Relaxed structures: La5NS4

Films of La5NS4 with (11-20) faces were cut to different thicknesses. Each has the bulk's composition, and bare surfaces. Indices refer to the conventional cell of the ordered crystal (R-3m). On the cubic axes of the simpler crystal in which N and S aren't told apart, (11-20) is of the type {110}. The in-plane lattice was held at the bulk's, and all atoms relaxed.

The (11-20) surface of La5NS4 (R-3m), 4.0 Å film, relaxed in r2SCAN:
20
Lattice="17.2004 -0.0115 0 -0.9401 6.9185 0 0 0 14.9852" pbc="T T F"
S 1.448 1.286 6.343
S 14.812 5.621 6.343
S 11.503 2.789 6.426
S 4.757 4.118 6.426
La -0.47 3.459 6.59
La 6.831 1.944 6.653
La 9.429 4.963 6.653
La 13.688 0.755 6.837
La 2.572 6.152 6.837
N 8.6 -0.006 7.291
N 8.13 3.454 7.694
La 3.042 2.693 8.148
La 13.218 4.214 8.148
La 9.899 1.504 8.332
La 6.361 5.403 8.332
La 0 0 8.395
S 5.227 0.659 8.559
S 15.282 2.162 8.642
S 0.978 4.745 8.642
S 11.033 6.248 8.559

The (11-20) surface of La5NS4 (R-3m), 4.0 Å film, relaxed in PBEsol:
20
Lattice="16.9774 -0.0098 0 -0.9273 6.8244 0 0 0 14.9852" pbc="T T F"
S 1.492 1.303 6.385
S 11.331 2.748 6.383
S 4.719 4.066 6.383
S 14.558 5.511 6.385
La 6.741 1.878 6.667
La -0.464 3.412 6.668
La 9.309 4.936 6.667
La 13.43 0.711 6.824
La 2.62 6.104 6.824
N 8.489 -0.005 7.276
N 8.025 3.407 7.71
La 3.084 2.692 8.161
La 12.966 4.123 8.161
La 0 0 8.318
La 9.772 1.524 8.318
La 6.278 5.291 8.318
S 5.183 0.654 8.602
S 15.022 2.099 8.601
S 1.028 4.716 8.601
S 10.867 6.161 8.602

The (11-20) surface of La5NS4 (R-3m), 6.0 Å film, relaxed in r2SCAN:
30
Lattice="17.2004 -0.0115 0 -0.9401 6.9185 0 0 0 16.9703" pbc="T T F"
S 1.59 1.377 6.417
S 11.498 2.803 6.356
S 4.762 4.104 6.356
S 14.671 5.53 6.417
La 13.543 0.714 6.601
La -0.47 3.459 6.627
La 2.717 6.193 6.601
La 7.098 1.847 6.656
La 9.162 5.06 6.656
N 8.6 -0.006 6.9
La 0 0 8.485
S 5.223 0.695 8.485
La 9.962 1.41 8.485
S 15.135 2.069 8.485
La 3.2 2.775 8.485
N 8.13 3.454 8.485
La 13.061 4.132 8.485
S 1.125 4.838 8.485
La 6.298 5.497 8.485
S 11.037 6.212 8.485
N 8.6 -0.006 10.07
La 7.098 1.847 10.314
La -0.47 3.459 10.343
La 9.162 5.06 10.314
La 13.543 0.714 10.37
La 2.717 6.193 10.37
S 1.59 1.377 10.553
S 11.498 2.803 10.615
S 4.762 4.104 10.615
S 14.671 5.53 10.553

The (11-20) surface of La5NS4 (R-3m), 6.0 Å film, relaxed in PBEsol:
30
Lattice="16.9774 -0.0098 0 -0.9273 6.8244 0 0 0 16.9703" pbc="T T F"
S 1.571 1.357 6.439
S 11.346 2.774 6.374
S 4.704 4.04 6.374
S 14.479 5.458 6.439
La 13.362 0.705 6.62
La -0.464 3.412 6.649
La 2.688 6.11 6.62
La 6.989 1.841 6.676
La 9.061 4.973 6.676
N 8.489 -0.005 6.917
La 0 0 8.485
S 5.159 0.684 8.485
La 9.831 1.39 8.485
S 14.935 2.041 8.485
La 3.16 2.734 8.485
N 8.025 3.407 8.485
La 12.89 4.081 8.485
S 1.115 4.774 8.485
La 6.219 5.425 8.485
S 10.891 6.13 8.485
N 8.489 -0.005 10.054
La 6.989 1.841 10.295
La -0.464 3.412 10.322
La 9.061 4.973 10.295
La 13.362 0.705 10.351
La 2.688 6.11 10.351
S 1.571 1.357 10.531
S 14.479 5.458 10.531
S 11.346 2.774 10.596
S 4.704 4.04 10.596

The (11-20) surface of La5NS4 (R-3m), 7.9 Å film, relaxed in r2SCAN:
40
Lattice="17.2004 -0.0115 0 -0.9401 6.9185 0 0 0 18.9555" pbc="T T F"
S 1.557 1.332 6.307
S 11.515 2.831 6.33
S 4.745 4.076 6.33
S 14.703 5.575 6.307
La 13.628 0.782 6.538
La -0.47 3.459 6.506
La 2.632 6.125 6.538
La 6.988 1.879 6.71
La 9.272 5.028 6.71
N 8.6 -0.006 7.169
N 8.13 3.454 7.97
La 0 0 8.43
S 5.137 0.592 8.435
La 10.016 1.477 8.394
La 3.118 2.692 8.413
La 13.142 4.215 8.413
La 6.244 5.43 8.394
S 11.124 6.315 8.435
S 15.18 2.11 8.451
S 1.08 4.797 8.451
La 13.612 0.755 10.543
S 1.55 1.337 10.505
S 11.594 2.856 10.52
La -0.47 3.459 10.526
S 4.667 4.051 10.52
S 14.71 5.57 10.505
La 2.648 6.152 10.543
La 6.715 1.97 10.561
La 9.546 4.937 10.561
N 8.6 -0.006 10.985
N 8.13 3.454 11.787
La 9.742 1.568 12.246
La 6.518 5.339 12.246
La 0 0 12.449
La 3.102 2.666 12.418
La 13.158 4.241 12.418
S 5.215 0.617 12.625
S 15.173 2.116 12.648
S 1.087 4.791 12.648
S 11.045 6.29 12.625

The (11-20) surface of La5NS4 (R-3m), 7.9 Å film, relaxed in PBEsol:
40
Lattice="16.9774 -0.0098 0 -0.9273 6.8244 0 0 0 18.9555" pbc="T T F"
S 1.539 1.318 6.345
S 14.511 5.497 6.345
S 11.359 2.792 6.371
S 4.691 4.023 6.371
La 13.439 0.761 6.585
La -0.464 3.412 6.578
La 2.611 6.054 6.585
La 6.89 1.856 6.745
La 9.16 4.959 6.745
N 8.489 -0.005 7.176
N 8.025 3.407 8.034
La 0 0 8.442
S 5.073 0.585 8.449
La 9.88 1.458 8.431
La 3.082 2.661 8.426
La 12.968 4.154 8.426
La 6.17 5.356 8.431
S 10.977 6.229 8.449
S 14.975 2.077 8.463
S 1.075 4.738 8.463
La 13.431 0.741 10.529
S 1.539 1.326 10.493
La 6.634 1.944 10.524
S 11.44 2.817 10.506
La -0.464 3.412 10.514
S 4.61 3.997 10.506
La 9.416 4.871 10.524
S 14.511 5.489 10.493
La 2.619 6.073 10.529
N 8.489 -0.005 10.922
N 8.025 3.407 11.78
La 9.624 1.546 12.21
La 6.426 5.268 12.21
La 0 0 12.377
La 3.075 2.642 12.371
La 12.975 4.173 12.371
S 5.155 0.61 12.584
S 14.974 2.085 12.611
S 1.076 4.73 12.611
S 10.895 6.204 12.584
